Relaxed crystal structures

SnP2S (Pmn21), relaxed in r2SCAN+rVV10:
{"group": "Pmn2_1", "cell": {"a": 3.525, "b": 10.972, "c": 4.561}, "sites": [["Sn", "2a", 0, 0.8632, 0.12], ["S", "2a", 0, 0.1, 0.02], ["P", "2a", 0, 0.4048, 0.3528], ["P", "2a", 0, 0.5953, 0.5339]]}

SnAs2S (Pmn21), relaxed in vdW-DF-cx:
{"group": "Pmn2_1", "cell": {"a": 3.856, "b": 11, "c": 4.288}, "sites": [["Sn", "2a", 0, 0.8659, 0.12], ["S", "2a", 0, 0.104, 0.0441], ["As", "2a", 0, 0.3888, 0.4346], ["As", "2a", 0, 0.6092, 0.5513]]}

SnAs2S (R3m), relaxed in r2SCAN+rVV10:
{"group": "R3m", "cell": {"a": 3.812, "c": 22.801}, "sites": [["S", "3a", 0, 0, 0], ["Sn", "3a", 0, 0, 0.7276], ["As", "3a", 0, 0, 0.4931], ["As", "3a", 0, 0, 0.2157]]}

SnAs2S (Pmn21), relaxed in r2SCAN+rVV10:
{"group": "Pmn2_1", "cell": {"a": 3.806, "b": 11.523, "c": 4.419}, "sites": [["Sn", "2a", 0, 0.8723, 0.12], ["S", "2a", 0, 0.0945, 0.0284], ["As", "2a", 0, 0.3985, 0.6854], ["As", "2a", 0, 0.6068, 0.5572]]}
